Relaxed structures from a DFT study of W on In's site in InAl7N8 (Cm)

They can include metastable forms and reference structures, such as a clean host or a free molecule. Learned potentials proposed many of the starting structures, and made any amorphous part.

A periodic cell (Al28In3N32W, charge +3), relaxed in r2SCAN:
64
Lattice="-5.0701 6.3149 5.4776 5.0701 6.3149 -5.4776 -5.1002 6.3149 -5.4806" pbc="T T T"
Al -0.001 11.056 -8.142
N -0.722 9.496 -7.463
Al -2.606 9.486 -7.318
Al -2.524 12.63 -7.3
N -0.595 12.63 -7.289
Al -2.606 15.774 -7.318
N -3.235 6.316 -5.474
Al -0.056 6.315 -5.454
N 1.909 6.315 -5.452
W 5.052 6.313 -5.461
Al -5.08 9.526 -5.497
N -3.161 9.481 -5.46
In -0.012 9.482 -5.488
N 2.119 9.454 -5.462
In -5.091 12.63 -5.478
N -2.98 12.63 -5.476
Al -5.079 15.733 -5.497
N -3.161 15.778 -5.46
N -5.689 7.854 -4.566
N -5.69 17.403 -4.563
N -0.708 7.776 -4.49
Al 2.46 7.885 -4.527
Al -2.56 7.963 -4.489
N -5.746 10.911 -4.466
Al -2.543 11.072 -4.52
Al -2.544 14.187 -4.52
N -5.746 14.348 -4.466
N -0.662 11.175 -4.433
N -3.186 4.715 -2.71
Al -0.026 4.77 -2.737
N 1.905 4.757 -2.732
Al -5.071 7.889 -2.666
N -3.187 7.915 -2.71
Al -0.026 7.859 -2.737
N 1.906 7.872 -2.732
Al -5.098 11.025 -2.725
N -3.169 11.046 -2.703
Al 0.023 11.004 -2.733
Al -5.098 14.235 -2.726
N -3.169 14.213 -2.703
N -0.712 6.315 -1.959
N -5.793 9.449 -1.986
Al -7.589 12.63 -1.906
Al -2.499 3.15 -1.818
N -0.576 3.165 -1.821
Al -2.589 6.315 -1.815
Al -2.499 9.48 -1.818
N -0.576 9.464 -1.821
N -5.692 12.63 -1.814
Al -2.678 12.63 -1.815
N -0.637 12.63 -1.758
N -3.139 6.315 0.031
In -5.082 9.462 -0.011
N -2.951 9.491 0.015
Al -5.086 6.315 0.057
Al -2.524 4.73 0.945
Al -2.524 7.9 0.946
N -5.732 7.77 1.045
Al -7.631 10.982 0.988
Al -2.612 11.06 0.951
N -5.778 11.169 0.988
Al -5.047 7.941 2.744
N -3.163 4.747 2.767
N -3.163 7.883 2.767

A periodic cell (Al28In3N32W, charge +1, atomic moments summing to 1.8 μB), relaxed in r2SCAN:
64
Lattice="-5.0701 6.3149 5.4776 5.0701 6.3149 -5.4776 -5.1002 6.3149 -5.4806" pbc="T T T"
Al -0.007 11.04 -8.182
N -0.728 9.484 -7.45
Al -2.614 9.478 -7.31
Al -2.514 12.63 -7.306
N -0.589 12.63 -7.297
Al -2.614 15.782 -7.31
N -3.156 6.315 -5.463
N 1.966 6.315 -5.452
Al -5.088 9.493 -5.462
N -3.157 9.48 -5.456
In -0.01 9.47 -5.485
N 2.112 9.466 -5.467
In -5.082 12.63 -5.483
N -2.97 12.63 -5.475
Al -5.088 15.766 -5.462
N -3.157 15.779 -5.456
Al -0.033 6.315 -5.446
Al -0.024 12.63 -5.434
N -0.694 7.774 -4.479
Al -2.582 7.893 -4.525
Al 2.528 7.906 -4.515
N -5.711 7.959 -4.5
N -5.748 10.929 -4.47
Al -2.541 11.057 -4.524
N -0.662 11.165 -4.454
Al -2.541 14.203 -4.524
N -5.748 14.33 -4.47
N -5.71 17.3 -4.5
N -3.179 4.715 -2.708
Al -0.026 4.76 -2.732
N 1.9 4.756 -2.722
Al -5.078 7.905 -2.704
N -3.179 7.914 -2.708
Al -0.026 7.87 -2.732
N 1.9 7.874 -2.722
Al -5.108 11.032 -2.723
N -3.183 11.038 -2.711
Al 0.009 11.046 -2.729
Al -5.108 14.227 -2.723
N -3.183 14.221 -2.711
N -0.713 6.315 -1.959
N -5.798 9.461 -1.973
N -0.685 12.63 -1.901
Al -2.497 3.155 -1.823
N -0.574 3.158 -1.818
Al -2.597 6.315 -1.822
Al -2.497 9.475 -1.823
N -0.574 9.472 -1.817
Al -7.621 12.63 -1.821
N -5.685 12.63 -1.806
Al -2.623 12.63 -1.842
N -3.145 6.315 0.03
In -5.08 9.475 -0.007
N -2.958 9.479 0.011
W -0.123 12.63 -0.004
Al -2.527 4.735 0.953
N -5.732 7.779 1.024
Al -2.527 7.894 0.953
Al -2.542 11.038 0.963
Al -7.652 11.052 0.952
N -5.764 11.171 0.999
Al -5.061 7.899 2.749
N -3.163 4.749 2.765
N -3.163 7.88 2.765

A periodic cell (Al28In3N32W, charge -1, atomic moments summing to 1.6 μB), relaxed in r2SCAN:
64
Lattice="-5.0701 6.3149 5.4776 5.0701 6.3149 -5.4776 -5.1002 6.3149 -5.4806" pbc="T T T"
Al -0.065 11.092 -8.233
N -0.731 9.506 -7.457
Al -2.619 9.501 -7.318
Al -2.523 12.641 -7.292
Al -2.62 15.779 -7.318
N -0.598 12.64 -7.242
Al -0.131 6.324 -5.457
N 1.8 6.325 -5.457
Al -5.108 9.328 -5.463
N -3.138 9.52 -5.456
In -0.012 9.508 -5.486
N 2.098 9.453 -5.478
In -5.103 12.638 -5.475
N -2.986 12.64 -5.463
N -3.139 15.76 -5.455
Al -5.108 15.948 -5.463
N -0.68 7.822 -4.459
Al 2.511 7.845 -4.534
N -5.809 7.85 -4.488
Al -2.553 7.957 -4.523
N -5.734 10.887 -4.507
Al -2.54 11.081 -4.51
Al -2.54 14.198 -4.509
N -5.732 14.391 -4.508
N -5.802 17.43 -4.489
N -0.656 11.184 -4.419
Al -5.137 7.873 -2.757
Al -5.106 11.019 -2.756
Al -5.106 14.26 -2.757
N -3.205 4.724 -2.718
Al -0.027 4.759 -2.715
N 1.88 4.777 -2.707
N -3.206 7.925 -2.718
Al -0.029 7.891 -2.716
N 1.877 7.874 -2.707
N -3.199 11.045 -2.713
N -3.198 14.235 -2.712
Al -0.015 11.099 -2.644
N -0.731 6.325 -1.961
N -5.802 9.459 -1.978
Al -7.581 12.64 -1.917
N -5.67 12.64 -1.885
N -0.77 12.64 -1.862
Al -2.51 3.157 -1.826
N -0.597 3.174 -1.822
Al -2.616 6.325 -1.837
Al -2.51 9.492 -1.828
N -0.597 9.477 -1.822
Al -2.644 12.64 -1.785
W -9.759 12.645 -0.135
N -3.131 6.325 0.025
In -5.078 9.455 -0.009
N -2.968 9.513 -0.001
N -7.85 12.634 -0.017
Al -5.09 6.325 0.075
Al -2.511 4.709 0.928
Al -2.51 7.94 0.926
Al -2.555 11.121 0.943
Al -7.617 11.003 0.957
N -5.746 11.141 1.019
N -5.726 7.782 1.059
N -3.154 4.739 2.726
N -3.151 7.912 2.724
Al -5.083 7.866 2.835

A periodic cell (Al28In3N32W, charge -1, atomic moments summing to 3 μB), relaxed in r2SCAN:
64
Lattice="-5.0701 6.3149 5.4776 5.0701 6.3149 -5.4776 -5.1002 6.3149 -5.4806" pbc="T T T"
Al -0.035 11.074 -8.204
N -0.724 9.502 -7.44
Al -2.607 9.488 -7.312
Al -2.508 12.639 -7.291
N -0.588 12.639 -7.25
Al -2.607 15.791 -7.312
Al -0.078 6.325 -5.457
N 1.872 6.325 -5.457
Al -5.093 9.376 -5.478
N -3.136 9.492 -5.454
In 0 9.49 -5.477
N 2.116 9.456 -5.477
In -5.083 12.64 -5.479
N -2.967 12.64 -5.461
N -3.136 15.788 -5.454
Al -5.093 15.903 -5.479
N -2.958 6.325 -5.434
N -0.674 7.798 -4.468
N -5.753 7.916 -4.461
Al -2.558 7.91 -4.524
Al 2.543 7.875 -4.524
N -5.729 10.905 -4.507
Al -2.531 11.064 -4.512
Al -2.531 14.216 -4.512
N -5.729 14.374 -4.507
N -5.753 17.363 -4.461
N -0.645 11.166 -4.429
N -3.192 4.728 -2.71
Al -0.022 4.768 -2.726
N 1.897 4.774 -2.711
Al -5.105 7.89 -2.727
N -3.192 7.922 -2.709
Al -0.022 7.881 -2.726
N 1.897 7.876 -2.71
Al -5.127 11.024 -2.748
N -3.218 11.034 -2.722
N -3.218 14.245 -2.722
Al -5.128 14.255 -2.748
Al 0.008 11.083 -2.642
N -0.716 6.325 -1.96
N -5.794 9.462 -1.963
N -0.842 12.64 -2.014
Al -2.506 3.163 -1.833
N -0.599 3.196 -1.835
Al -2.603 6.325 -1.831
Al -2.506 9.486 -1.833
N -0.599 9.454 -1.835
Al -7.648 12.64 -1.821
N -5.688 12.639 -1.848
Al -2.689 12.64 -1.836
N -3.129 6.325 0.025
In -5.07 9.474 0.001
N -2.954 9.509 0
Al -5.088 6.325 0.08
Al -2.505 4.723 0.932
Al -2.505 7.927 0.932
N -5.715 7.799 1.048
Al -7.628 11.055 0.954
Al -2.527 11.089 0.954
N -5.744 11.167 1.01
N -3.132 4.74 2.725
N -3.132 7.91 2.725
Al -5.061 7.882 2.836
W -4.986 6.325 5.26

A periodic cell (Al28In3N32W, charge -3), relaxed in r2SCAN:
64
Lattice="-5.0701 6.3149 5.4776 5.0701 6.3149 -5.4776 -5.1002 6.3149 -5.4806" pbc="T T T"
Al -0.025 11.084 -8.209
N -0.697 9.527 -7.407
Al -2.568 9.506 -7.306
Al -2.487 12.63 -7.271
Al -2.569 15.753 -7.305
N -0.569 12.63 -7.204
Al -0.159 6.315 -5.456
N 2.127 9.418 -5.489
In -5.056 12.629 -5.463
N -2.993 6.315 -5.374
N 1.78 6.315 -5.403
N -3.098 9.489 -5.447
In 0.011 9.491 -5.436
N -2.933 12.63 -5.436
N -3.098 15.77 -5.447
N -5.684 10.852 -4.554
N -5.684 14.407 -4.554
N -0.692 7.793 -4.457
Al 2.573 7.84 -4.519
Al -2.583 7.88 -4.521
Al -2.51 11.055 -4.468
Al -2.51 14.204 -4.468
N -5.74 7.859 -4.437
N -0.61 11.17 -4.354
N -5.74 17.4 -4.438
Al -5.189 10.993 -2.761
Al -5.189 14.266 -2.761
N -3.189 4.725 -2.691
Al -0.016 4.773 -2.727
N 1.907 4.784 -2.696
N 1.907 7.847 -2.696
Al -5.095 7.861 -2.732
N -3.189 7.905 -2.691
Al -0.016 7.857 -2.727
N -3.281 10.997 -2.723
N -3.281 14.262 -2.723
Al 0.123 11.054 -2.548
N -1.133 12.626 -2.016
N -0.612 3.237 -1.86
N -0.704 6.315 -1.945
N -5.768 9.418 -1.929
N -0.611 9.393 -1.859
N -5.687 12.63 -1.855
Al -2.505 3.147 -1.842
Al -2.589 6.315 -1.825
Al -2.505 9.483 -1.842
Al -7.915 12.63 -1.792
Al -2.923 12.629 -1.8
W -0.063 12.63 -0.565
Al 0.039 2.923 -0.048
N -3.096 6.315 0.037
In -5.059 9.453 0.042
N -2.943 9.527 -0.011
Al 0.039 9.706 -0.047
Al -5.06 6.315 0.129
Al -2.446 4.676 0.905
Al -2.446 7.954 0.905
Al -7.653 11.065 0.956
Al -2.498 11.105 0.959
N -5.762 11.151 1.02
N -5.68 7.774 1.125
N -3.024 4.638 2.665
N -3.024 7.992 2.665
Al -4.947 7.891 2.93

A periodic cell (Al28In3N32W, charge -2, atomic moments summing to 0.7 μB), relaxed in r2SCAN:
64
Lattice="-5.0701 6.3149 5.4776 5.0701 6.3149 -5.4776 -5.1002 6.3149 -5.4806" pbc="T T T"
Al -0.025 11.081 -8.21
N -0.707 9.516 -7.421
Al -2.582 9.505 -7.308
Al -2.494 12.632 -7.279
Al -2.586 15.76 -7.304
N -0.576 12.63 -7.221
Al -0.133 6.315 -5.451
Al -5.08 9.293 -5.493
N 2.132 9.423 -5.477
In 0.013 9.475 -5.458
In -5.066 12.624 -5.465
Al -5.082 15.95 -5.48
N -3.012 6.31 -5.369
N 1.809 6.315 -5.419
N -3.121 9.481 -5.449
N -2.946 12.631 -5.445
N -3.123 15.778 -5.446
N -5.724 7.849 -4.459
N -0.694 7.791 -4.455
Al 2.576 7.841 -4.516
Al -2.582 7.883 -4.508
N -5.705 10.865 -4.526
Al -2.526 11.052 -4.488
Al -2.522 14.206 -4.483
N -5.702 14.383 -4.526
N -5.715 17.405 -4.457
N -0.629 11.161 -4.398
N -3.187 4.719 -2.682
Al -0.015 4.772 -2.725
N 1.908 4.781 -2.704
Al -5.098 7.864 -2.733
N -3.188 7.911 -2.685
Al -0.016 7.863 -2.723
N 1.905 7.855 -2.701
Al -5.172 11.006 -2.745
N -3.258 11.01 -2.72
N -3.255 14.247 -2.715
Al -5.171 14.251 -2.744
Al 0.074 11.046 -2.631
N -1.023 12.618 -2.031
N -0.708 6.317 -1.944
N -5.781 9.429 -1.942
Al -2.502 3.148 -1.831
N -0.597 3.216 -1.843
Al -2.593 6.315 -1.819
N -0.594 9.424 -1.837
Al -2.503 9.483 -1.833
Al -7.835 12.641 -1.79
N -5.719 12.629 -1.842
Al -2.843 12.627 -1.804
N -3.11 6.315 0.041
In -5.056 9.465 0.024
N -2.936 9.523 -0.003
Al -5.072 6.317 0.1
Al -2.471 4.689 0.923
Al -2.468 7.942 0.918
Al -7.65 11.058 0.974
Al -2.487 11.105 0.96
N -5.762 11.153 1.02
N -5.694 7.781 1.093
N -3.078 4.666 2.692
N -3.065 7.976 2.683
Al -4.982 7.899 2.869
W -5.061 6.326 4.96

A periodic cell (Al28In3N32W, charge -2, atomic moments summing to 2.2 μB), relaxed in r2SCAN:
64
Lattice="-5.0701 6.3149 5.4776 5.0701 6.3149 -5.4776 -5.1002 6.3149 -5.4806" pbc="T T T"
Al -0.03 11.063 -8.22
N -0.722 9.505 -7.433
Al -2.6 9.485 -7.317
Al -2.499 12.63 -7.288
N -0.581 12.63 -7.253
Al -2.601 15.775 -7.316
Al -0.127 6.315 -5.452
Al -5.082 9.356 -5.481
N 2.128 9.433 -5.484
In 0.01 9.49 -5.466
In -5.069 12.63 -5.476
N -2.951 12.63 -5.455
Al -5.082 15.903 -5.48
N 1.836 6.315 -5.433
N -3.125 9.486 -5.449
N -3.125 15.773 -5.449
N -2.936 6.315 -5.336
N -0.672 7.803 -4.455
N -5.725 7.893 -4.484
Al -2.556 7.901 -4.499
Al 2.564 7.856 -4.528
N -5.717 10.89 -4.52
Al -2.52 11.058 -4.492
Al -2.52 14.202 -4.492
N -5.717 14.37 -4.52
N -5.725 17.365 -4.484
N -0.631 11.167 -4.407
N -3.19 4.711 -2.688
Al -0.012 4.752 -2.723
N 1.908 4.773 -2.708
Al -5.101 7.881 -2.742
N -3.19 7.919 -2.688
Al -0.012 7.878 -2.723
N 1.908 7.857 -2.708
Al -5.17 11.022 -2.74
N -3.258 11.015 -2.725
Al -5.17 14.237 -2.74
N -3.258 14.244 -2.725
Al 0.033 11.117 -2.595
N -0.706 6.315 -1.958
N -5.792 9.439 -1.955
N -0.97 12.628 -2.009
Al -2.504 3.138 -1.834
N -0.595 3.184 -1.832
Al -2.595 6.315 -1.829
N -0.595 9.446 -1.832
Al -2.505 9.491 -1.835
Al -7.836 12.631 -1.769
N -5.729 12.63 -1.836
Al -2.776 12.63 -1.821
N -3.12 6.315 0.027
In -5.06 9.454 0.011
N -2.943 9.512 -0.007
Al -5.081 6.315 0.083
Al -2.488 4.7 0.924
Al -2.488 7.93 0.924
Al -2.506 11.088 0.95
Al -7.626 11.043 0.979
N -5.742 11.141 1.022
N -5.701 7.777 1.071
N -3.105 4.682 2.689
N -3.104 7.949 2.688
Al -5.036 7.826 2.883
W -4.97 6.316 5.157

A periodic cell (Al28In3N32W, charge -2, atomic moments summing to 3.5 μB), relaxed in r2SCAN:
64
Lattice="-5.0701 6.3149 5.4776 5.0701 6.3149 -5.4776 -5.1002 6.3149 -5.4806" pbc="T T T"
Al -0.025 11.104 -8.271
N -0.719 9.508 -7.463
Al -2.604 9.486 -7.318
Al -2.515 12.63 -7.291
Al -2.604 15.774 -7.318
N -0.6 12.63 -7.245
W -4.828 6.315 -5.472
Al -0.164 6.315 -5.457
N 1.789 6.315 -5.452
Al -5.095 9.353 -5.469
N -3.125 9.506 -5.453
In -0.031 9.506 -5.487
N 2.078 9.456 -5.48
In -5.088 12.63 -5.476
N -2.973 12.63 -5.456
N -3.125 15.754 -5.453
Al -5.095 15.907 -5.469
Al -0.02 12.63 -5.398
N -0.67 7.821 -4.451
N -5.851 7.947 -4.485
Al -2.572 7.891 -4.534
Al 2.483 7.858 -4.54
N -5.734 10.894 -4.511
Al -2.527 11.064 -4.498
Al -2.527 14.196 -4.498
N -5.734 14.365 -4.511
N -5.851 17.312 -4.485
N -0.647 11.177 -4.403
Al -5.095 7.841 -2.794
Al -5.112 11.007 -2.755
Al -5.112 14.252 -2.756
N -3.171 4.706 -2.697
Al -0.03 4.743 -2.716
N 1.879 4.766 -2.702
N -3.171 7.924 -2.697
Al -0.03 7.886 -2.716
N 1.879 7.864 -2.702
N -3.207 11.029 -2.712
N -3.207 14.231 -2.712
Al -0.002 11.108 -2.604
N -0.718 6.315 -1.958
N -5.789 9.436 -1.985
Al -7.601 12.63 -1.865
N -5.662 12.63 -1.893
N -0.819 12.63 -1.887
Al -2.505 3.147 -1.822
N -0.595 3.167 -1.818
Al -2.604 6.315 -1.834
Al -2.505 9.482 -1.822
N -0.595 9.462 -1.818
Al -2.661 12.63 -1.791
N -3.13 6.315 0.027
In -5.101 9.438 -0.009
N -2.992 9.488 -0.003
N -7.795 12.63 -0.031
Al -2.515 4.704 0.931
Al -2.515 7.926 0.931
Al -7.642 11.054 0.944
Al -2.587 11.087 0.938
N -5.74 11.124 1.027
N -5.717 7.768 1.075
N -3.14 4.732 2.726
N -3.14 7.898 2.726
Al -5.072 7.836 2.874

A periodic cell (Al28In3N32W, atomic moments summing to 0.9 μB), relaxed in r2SCAN:
64
Lattice="-5.0701 6.3149 5.4776 5.0701 6.3149 -5.4776 -5.1002 6.3149 -5.4806" pbc="T T T"
Al 0.02 11.032 -8.197
N -0.716 9.48 -7.447
Al -2.6 9.479 -7.318
Al -2.496 12.628 -7.316
N -0.571 12.627 -7.294
Al -2.597 15.779 -7.308
N -3.217 6.302 -5.459
N 1.977 6.326 -5.465
W 4.723 6.385 -5.513
Al -5.065 9.477 -5.46
N -3.139 9.484 -5.461
In -0.007 9.454 -5.485
N 2.112 9.474 -5.468
In -5.058 12.627 -5.487
N -2.946 12.627 -5.478
Al -5.058 15.777 -5.454
N -3.131 15.764 -5.463
Al -0.026 6.313 -5.449
N -0.703 7.765 -4.478
Al -2.611 7.857 -4.549
Al 2.547 7.92 -4.51
N -5.734 10.933 -4.479
Al -2.523 11.051 -4.526
N -0.644 11.156 -4.463
Al -2.515 14.205 -4.528
N -5.73 14.32 -4.48
N -5.646 17.246 -4.475
N -5.72 8.025 -4.443
N -3.154 4.712 -2.692
Al -0.013 4.757 -2.744
N 1.917 4.76 -2.734
Al -5.06 7.908 -2.695
N -3.162 7.913 -2.703
Al -0.023 7.869 -2.735
N 1.9 7.874 -2.719
Al -5.109 11.03 -2.726
N -3.188 11.031 -2.722
Al 0.025 11.042 -2.73
Al -5.106 14.225 -2.728
N -3.181 14.225 -2.722
N -0.696 6.31 -1.958
N -5.782 9.463 -1.956
N -0.707 12.61 -1.984
Al -2.612 12.631 -1.863
Al -2.482 3.15 -1.821
N -0.561 3.154 -1.818
Al -2.581 6.312 -1.824
Al -2.483 9.477 -1.826
N -0.56 9.468 -1.82
Al -7.648 12.632 -1.784
N -5.69 12.627 -1.807
Al -5.08 6.315 0.044
N -3.13 6.318 0.028
In -5.056 9.492 0.007
N -2.936 9.487 0.008
Al -2.507 7.9 0.948
Al -7.687 11.071 0.941
Al -2.513 4.737 0.952
N -5.706 7.786 1.021
Al -2.447 11.053 0.952
N -5.775 11.176 1
N -3.147 4.744 2.761
Al -5.039 7.881 2.763
N -3.143 7.883 2.756

A periodic cell (Al28In3N32W, atomic moments summing to 2.4 μB), relaxed in r2SCAN:
64
Lattice="-5.0701 6.3149 5.4776 5.0701 6.3149 -5.4776 -5.1002 6.3149 -5.4806" pbc="T T T"
Al -0.009 11.064 -8.192
N -0.719 9.492 -7.444
Al -2.602 9.481 -7.304
Al -2.5 12.629 -7.292
N -0.58 12.63 -7.261
Al -2.602 15.778 -7.306
N 1.924 6.315 -5.457
Al -5.085 9.419 -5.451
N 2.134 9.449 -5.462
N -3.144 9.474 -5.451
In 0.012 9.461 -5.486
In -5.075 12.631 -5.474
N -2.961 12.629 -5.462
Al -5.085 15.846 -5.454
N -3.143 15.785 -5.453
N -3.069 6.315 -5.434
Al -0.048 6.315 -5.444
N -0.682 7.778 -4.467
N -5.7 7.897 -4.472
Al -2.574 7.884 -4.516
Al 2.566 7.875 -4.512
N -5.73 10.91 -4.485
Al -2.53 11.049 -4.52
N -0.646 11.151 -4.455
Al -2.532 14.211 -4.522
N -5.731 14.353 -4.486
N -5.703 17.36 -4.466
N -3.172 4.715 -2.694
Al -0.014 4.761 -2.725
N 1.908 4.761 -2.713
Al -5.08 7.88 -2.718
N -3.173 7.914 -2.695
Al -0.014 7.867 -2.726
N 1.909 7.867 -2.714
Al -5.114 11.018 -2.734
N -3.196 11.026 -2.717
Al 0.024 11.034 -2.719
Al -5.114 14.242 -2.734
N -3.196 14.234 -2.719
N -0.704 6.314 -1.952
N -5.788 9.452 -1.97
N -0.783 12.635 -2.026
Al -2.491 3.155 -1.821
N -0.572 3.167 -1.819
Al -2.589 6.315 -1.82
Al -2.491 9.474 -1.821
N -0.574 9.459 -1.821
Al -7.631 12.628 -1.8
N -5.677 12.63 -1.823
Al -2.686 12.631 -1.849
W -0.062 12.622 -0.245
N -3.127 6.315 0.035
In -5.059 9.485 -0.011
N -2.938 9.495 0.016
Al -5.083 6.314 0.058
Al -2.505 4.724 0.946
Al -2.506 7.906 0.947
N -5.718 7.795 1.017
Al -7.644 11.06 0.961
Al -2.505 11.069 0.967
N -5.752 11.165 1.011
N -3.139 4.74 2.749
Al -5.048 7.914 2.749
N -3.142 7.889 2.752

A periodic cell (Al28In3N32W, charge +2, atomic moments summing to 0.9 μB), relaxed in r2SCAN:
64
Lattice="-5.0701 6.3149 5.4776 5.0701 6.3149 -5.4776 -5.1002 6.3149 -5.4806" pbc="T T T"
Al -0.003 11.046 -8.174
N -0.718 9.49 -7.464
Al -2.602 9.48 -7.316
Al -2.512 12.63 -7.307
N -0.585 12.63 -7.305
Al -2.602 15.779 -7.316
Al -0.036 6.315 -5.451
W 5.035 6.315 -5.457
Al -5.071 9.521 -5.493
N -3.145 9.482 -5.46
In -0.003 9.481 -5.49
N 2.126 9.46 -5.464
In -5.081 12.63 -5.487
N -2.967 12.63 -5.48
Al -5.071 15.738 -5.493
N -3.145 15.778 -5.46
N -3.176 6.315 -5.44
N 1.935 6.315 -5.449
N -5.674 7.921 -4.571
N -5.674 17.338 -4.571
N -0.691 7.778 -4.49
Al -2.556 7.929 -4.498
Al 2.505 7.892 -4.527
N -5.739 10.923 -4.471
Al -2.534 11.066 -4.523
Al -2.534 14.193 -4.523
N -5.739 14.336 -4.471
N -0.654 11.174 -4.442
N -3.18 4.713 -2.707
Al -0.015 4.764 -2.742
N 1.916 4.756 -2.733
Al -5.073 7.899 -2.697
N -3.18 7.917 -2.707
Al -0.015 7.865 -2.742
N 1.916 7.874 -2.733
Al -5.096 11.031 -2.727
N -3.172 11.041 -2.709
Al 0.016 11.037 -2.723
Al -5.096 14.228 -2.727
N -3.172 14.218 -2.709
N -0.704 6.315 -1.967
N -5.788 9.455 -1.986
Al -2.491 3.151 -1.822
N -0.567 3.165 -1.829
Al -2.587 6.315 -1.82
Al -2.491 9.478 -1.822
N -0.567 9.464 -1.829
Al -7.602 12.63 -1.848
N -5.684 12.63 -1.81
Al -2.647 12.63 -1.824
N -0.688 12.63 -1.809
Al -5.083 6.315 0.045
N -3.135 6.315 0.028
In -5.073 9.463 -0.012
N -2.945 9.484 0.014
Al -2.519 4.735 0.952
N -5.724 7.77 1.036
Al -2.519 7.895 0.952
Al -7.627 11.016 0.979
Al -2.565 11.052 0.951
N -5.761 11.167 0.988
N -3.159 4.753 2.772
Al -5.054 7.907 2.755
N -3.159 7.877 2.772

A periodic cell (Al28In3N32W, atomic moments summing to 2.4 μB), relaxed in r2SCAN:
64
Lattice="-5.0701 6.3149 5.4776 5.0701 6.3149 -5.4776 -5.1002 6.3149 -5.4806" pbc="T T T"
Al -0.024 11.048 -8.171
N -0.718 9.48 -7.43
Al -2.606 9.474 -7.303
Al -2.502 12.625 -7.303
N -0.579 12.628 -7.27
Al -2.593 15.77 -7.333
N -3.017 6.334 -5.474
Al -0.042 6.314 -5.461
N 1.906 6.307 -5.463
Al -5.097 9.435 -5.459
N -3.146 9.48 -5.454
In 0.016 9.478 -5.462
N 2.136 9.451 -5.482
In -5.076 12.644 -5.49
N -2.961 12.623 -5.474
N -3.118 15.761 -5.471
Al -5.075 15.862 -5.499
N -0.678 7.774 -4.486
N -5.691 7.892 -4.539
Al -2.557 7.908 -4.522
Al 2.585 7.864 -4.547
N -5.724 10.922 -4.495
Al -2.52 11.055 -4.518
Al -2.529 14.196 -4.53
N -5.727 14.365 -4.495
N -0.636 11.165 -4.42
N -5.775 17.319 -4.437
Al -5.087 7.876 -2.762
N -3.181 4.716 -2.729
Al -0.017 4.754 -2.732
N 1.898 4.751 -2.711
N -3.18 7.907 -2.718
Al -0.009 7.858 -2.748
N 1.919 7.859 -2.738
Al -5.092 11.023 -2.748
N -3.174 11.037 -2.713
Al -5.1 14.243 -2.744
N -3.186 14.229 -2.726
Al 0.027 11.065 -2.64
N -0.707 6.308 -1.969
N -5.778 9.449 -2
Al -7.585 12.611 -1.851
N -0.733 12.685 -1.923
Al -2.49 3.153 -1.838
N -0.57 3.167 -1.828
Al -2.592 6.314 -1.836
N -0.589 9.427 -1.848
Al -2.493 9.464 -1.833
N -5.663 12.628 -1.842
Al -2.635 12.641 -1.831
W 0.078 12.428 -0.121
N -3.123 6.313 0.022
In -5.073 9.463 -0.035
N -2.956 9.484 0.004
Al -5.078 6.309 0.06
Al -2.501 4.72 0.933
Al -2.506 7.907 0.942
Al -7.619 11.034 0.93
N -5.718 7.782 1.018
Al -2.565 11.06 0.961
N -5.74 11.156 0.994
N -3.124 4.735 2.732
Al -5.07 7.909 2.75
N -3.156 7.875 2.76

A periodic cell (Al28In3N32W, atomic moments summing to 1.1 μB), relaxed in r2SCAN:
64
Lattice="-5.0701 6.3149 5.4776 5.0701 6.3149 -5.4776 -5.1002 6.3149 -5.4806" pbc="T T T"
Al -0.028 11.052 -8.177
N -0.72 9.479 -7.435
Al -2.609 9.473 -7.304
Al -2.507 12.623 -7.302
N -0.584 12.628 -7.266
Al -2.599 15.771 -7.326
N -3.006 6.326 -5.489
Al -0.036 6.31 -5.46
N 1.916 6.308 -5.464
Al -5.104 9.43 -5.451
N 2.136 9.45 -5.478
N -3.153 9.472 -5.453
In 0.016 9.473 -5.469
In -5.08 12.648 -5.486
N -2.965 12.619 -5.472
N -3.122 15.762 -5.467
Al -5.078 15.895 -5.499
Al -0.01 12.621 -5.419
N -0.676 7.771 -4.486
N -5.702 7.876 -4.524
Al -2.554 7.902 -4.525
Al 2.575 7.862 -4.538
N -5.726 10.919 -4.491
Al -2.524 11.05 -4.52
Al -2.533 14.195 -4.533
N -5.723 14.378 -4.498
N -0.64 11.16 -4.425
N -5.767 17.349 -4.442
Al -5.094 7.873 -2.751
N -3.183 4.714 -2.728
N 1.896 4.749 -2.709
Al -0.017 4.751 -2.731
N -3.185 7.902 -2.721
Al -0.012 7.855 -2.743
N 1.913 7.859 -2.732
Al -5.089 11.023 -2.745
N -3.171 11.035 -2.713
Al 0.022 11.045 -2.653
Al -5.094 14.244 -2.748
N -3.177 14.224 -2.724
N -0.71 6.304 -1.965
N -5.782 9.451 -1.997
Al -7.575 12.613 -1.86
N -0.709 12.671 -1.929
Al -2.491 3.152 -1.836
N -0.571 3.16 -1.824
Al -2.594 6.311 -1.835
N -0.595 9.423 -1.848
Al -2.496 9.46 -1.833
N -5.657 12.63 -1.842
Al -2.624 12.636 -1.831
W 0.096 12.486 -0.135
N -3.124 6.314 0.023
In -5.071 9.465 -0.031
N -2.953 9.487 0.005
Al -2.504 4.722 0.935
Al -2.501 7.909 0.94
Al -7.624 11.033 0.93
N -5.721 7.78 1.013
Al -2.552 11.064 0.963
N -5.743 11.157 0.996
N -3.131 4.737 2.736
Al -5.067 7.911 2.739
N -3.155 7.876 2.758
